Relaxed surfaces of Sc2CoCuSn2 (P3m1)

Miller indices refer to the conventional cell with roughly a = 4.4 Å, c = 6.7 Å. A slab's termination, or an adsorbate's site, needn't be the most stable one. Unless it was free, the lattice is the bulk crystal's, which may come from another functional.

A (10-12) slab (10 Co, 10 Cu, 20 Sc and 20 Sn atoms), relaxed in r2SCAN with the first 16 atoms held:
60
Lattice="8.7726 0 0 0.0294 10.191 0 0 0 26.2751" pbc="T T F"
Sn 2.201 6.61 11.23
Sn 6.587 6.61 11.23
Co 2.202 4.348 12.513
Co 6.588 4.348 12.513
Sn 4.401 9.842 12.953
Sn 8.787 9.842 12.953
Sc 4.398 6.694 13.238
Sc 8.784 6.694 13.238
Sc 2.173 1.654 13.286
Sc 6.559 1.654 13.286
Cu 2.208 8.424 13.273
Cu 6.595 8.424 13.273
Sn 4.382 3.768 13.762
Sn 8.768 3.768 13.762
Co 4.383 1.506 15.045
Co 8.769 1.506 15.045
Sn 4.389 5.358 7.81
Sn 8.775 5.358 7.81
Sc 4.384 2.351 8.212
Sc 8.77 2.351 8.212
Sc 2.198 7.282 8.29
Sc 6.584 7.282 8.29
Cu 2.193 4.232 8.526
Cu 6.58 4.232 8.526
Sn 4.404 9.522 8.47
Sn 8.791 9.522 8.47
Co 2.187 0.679 8.559
Co 6.573 0.679 8.559
Co 4.402 7.316 9.914
Co 8.788 7.316 9.914
Sn 2.192 2.495 10.432
Sn 6.578 2.495 10.432
Cu 4.385 1.022 10.653
Cu 8.771 1.022 10.653
Sc 4.387 4.553 10.783
Sc 8.773 4.553 10.783
Sc 2.214 9.449 10.752
Sc 6.601 9.449 10.752
Sn 2.199 6.995 15.474
Sn 6.585 6.995 15.474
Sc 2.192 3.837 15.687
Sc 6.579 3.837 15.687
Cu 4.39 5.571 15.841
Cu 8.776 5.571 15.841
Sc 4.395 9.013 15.78
Sc 8.781 9.013 15.78
Sn 2.184 0.868 16.263
Sn 6.57 0.868 16.263
Co 2.193 8.769 17.572
Co 6.58 8.769 17.572
Sc 4.38 1.033 18.134
Sc 8.767 1.033 18.134
Cu 2.19 2.817 18.122
Cu 6.576 2.817 18.122
Sn 4.384 4.135 18.124
Sn 8.77 4.135 18.124
Sc 2.194 6.138 18.265
Sc 6.58 6.138 18.265
Sn 4.389 8.202 18.724
Sn 8.775 8.202 18.724

A (0001) slab (4 Co, 4 Cu, 8 Sc and 8 Sn atoms), relaxed in r2SCAN with the first 12 atoms held:
24
Lattice="4.3988 0 0 0 7.5901 0 0 0 26.8776" pbc="T T F"
Sc 0 0.008 10.767
Sc 2.199 3.803 10.767
Cu 2.199 1.273 11.944
Cu 0 5.068 11.944
Sn 0 2.532 12.648
Sn 2.199 6.327 12.648
Sc 2.199 3.786 14.229
Sc 0 7.581 14.229
Co 0 2.545 15.445
Co 2.199 6.34 15.445
Sn 2.199 1.269 15.991
Sn 0 5.064 15.991
Sc 2.199 3.785 7.664
Sc 0 7.58 7.664
Co 0 2.529 8.782
Co 2.199 6.324 8.782
Sn 2.199 1.264 9.194
Sn 0 5.059 9.194
Sc 0 0.017 17.527
Sc 2.199 3.812 17.527
Cu 2.199 1.281 18.683
Cu 0 5.076 18.683
Sn 0 2.544 19.069
Sn 2.199 6.339 19.069

A (01-12) slab (10 Co, 10 Cu, 20 Sc and 20 Sn atoms), relaxed in r2SCAN with the first 16 atoms held:
60
Lattice="8.7726 0 0 -0.0205 10.1949 0 0 0 26.3944" pbc="T T F"
Cu 4.38 0.359 11.352
Cu 8.766 0.359 11.352
Sn 4.367 2.72 12.512
Sn 8.753 2.72 12.512
Sc 4.349 5.662 13.014
Sc 8.736 5.662 13.014
Co 2.172 7.427 12.958
Co 6.559 7.427 12.958
Sc 2.183 0.524 13.075
Sc 6.569 0.524 13.075
Sn 4.352 8.733 13.39
Sn 8.739 8.733 13.39
Cu 2.175 3.201 13.883
Cu 6.561 3.201 13.883
Sn 2.161 5.562 15.042
Sn 6.547 5.562 15.042
Sn 4.356 6.831 7.751
Sn 8.743 6.831 7.751
Co 2.186 1.594 8.14
Co 6.572 1.594 8.14
Sc 2.171 4.898 8.095
Sc 6.557 4.898 8.095
Sc 4.356 10.007 8.107
Sc 8.743 10.007 8.107
Sn 4.373 2.836 8.229
Sn 8.759 2.836 8.229
Cu 2.165 7.741 8.764
Cu 6.551 7.741 8.764
Sn 2.166 9.999 10.048
Sn 6.552 9.999 10.048
Co -0.009 4.635 10.196
Co 4.377 4.635 10.196
Sc 2.172 2.808 10.482
Sc 6.558 2.808 10.482
Sc 4.365 7.852 10.641
Sc 8.751 7.852 10.641
Sn 2.173 5.866 10.883
Sn 6.559 5.866 10.883
Sc 2.157 8.398 15.448
Sc 6.543 8.398 15.448
Sc 4.367 3.372 15.636
Sc 8.753 3.372 15.636
Co 4.363 10.067 15.78
Co 8.75 10.067 15.78
Sn 2.182 1.316 15.886
Sn 6.568 1.316 15.886
Cu 4.354 6.091 16.409
Cu 8.74 6.091 16.409
Co 2.159 3.129 17.714
Co 6.545 3.129 17.714
Sn 4.349 8.358 17.808
Sn 8.735 8.358 17.808
Cu 2.155 9.715 17.832
Cu 6.541 9.715 17.832
Sc 4.365 1.314 18.074
Sc 8.751 1.314 18.074
Sc 2.162 6.219 18.132
Sc 6.549 6.219 18.132
Sn 4.356 4.288 18.541
Sn 8.742 4.288 18.541

A (10-13) slab (6 Co, 6 Cu, 12 Sc and 12 Sn atoms, net moment 1 μB), relaxed in r2SCAN with the first 15 atoms held:
36
Lattice="4.3988 0 0 -2.1994 13.2551 0 0 0 26.1298" pbc="T T F"
Co 2.199 10.465 10.916
Cu 0 3.354 11.332
Sn 2.199 1.912 11.371
Sc 2.199 5.043 11.696
Sn 2.199 8.02 11.735
Sc 0 10.019 12.595
Co 0 7.203 12.857
Cu 2.199 0.093 13.273
Sn 2.199 11.906 13.312
Sc 0 1.782 13.637
Sn 0 4.759 13.676
Sc 2.199 6.758 14.536
Co 2.199 3.942 14.798
Cu 2.199 10.087 15.214
Sn 0 8.645 15.253
Cu 0 9.995 7.67
Sn 2.199 8.756 7.804
Sn 0 1.489 7.997
Sc 2.199 11.782 7.982
Sc 2.199 3.308 8.779
Co 2.199 0.561 8.972
Sn 0 5.218 9.436
Cu 2.199 6.602 9.384
Sc 0 8.264 9.817
Sn 0 11.369 9.891
Sc 0 0.049 10.713
Sc 0 11.842 15.51
Sn 2.199 1.535 15.611
Sc 0 3.477 16.491
Co 0 0.514 16.643
Cu 0 6.62 16.86
Sn 2.199 5.336 17.255
Co 0 10.055 17.448
Sc 2.199 8.363 17.463
Sn 2.199 11.392 17.75
Sc 2.199 0.159 18.154
